Relaxed structures from a DFT study of a free-standing (111) film of 2 cation layers cut from monoclinic (P21/c) Hf0.5Zr0.5O2; Hf and Zr in alternate planes, bare

They can include metastable forms, forms that only their symmetry keeps from distorting, and reference structures, such as a clean host or a free molecule. Many lattices were held, and may come from another functional. Learned potentials proposed many of the starting structures, and made any amorphous part.

A film (4 Hf, 16 O and 4 Zr atoms), relaxed in r2SCAN+rVV10:
24
Lattice="7.2949 0 0 -3.1298 6.7151 0 0 0 19" pbc="T T F"
O -1.158 5.998 7.013
O -0.345 1.258 7.264
O 1.74 5.345 7.307
O 3.45 2.065 7.514
Zr 1.609 1.017 7.869
Zr 5.207 0.671 7.978
Hf -0.089 4.822 8.24
Hf 3.164 4.07 8.343
O 1.287 3.176 8.626
O 5.279 4.012 8.68
O 0.146 6.62 9.127
O 3.201 5.98 9.183
O 5.37 1.55 9.784
O 1.095 0.903 9.893
O 3.248 3.539 10.31
O -0.09 4.387 10.413
Zr 5.343 3.455 10.677
Zr 1.327 2.702 10.817
Hf 6.456 0.144 10.982
Hf -0.385 6.502 11.11
O -2.245 5.522 11.498
O -0.519 2.148 11.712
O 1.572 6.28 11.683
O 2.439 1.536 11.987
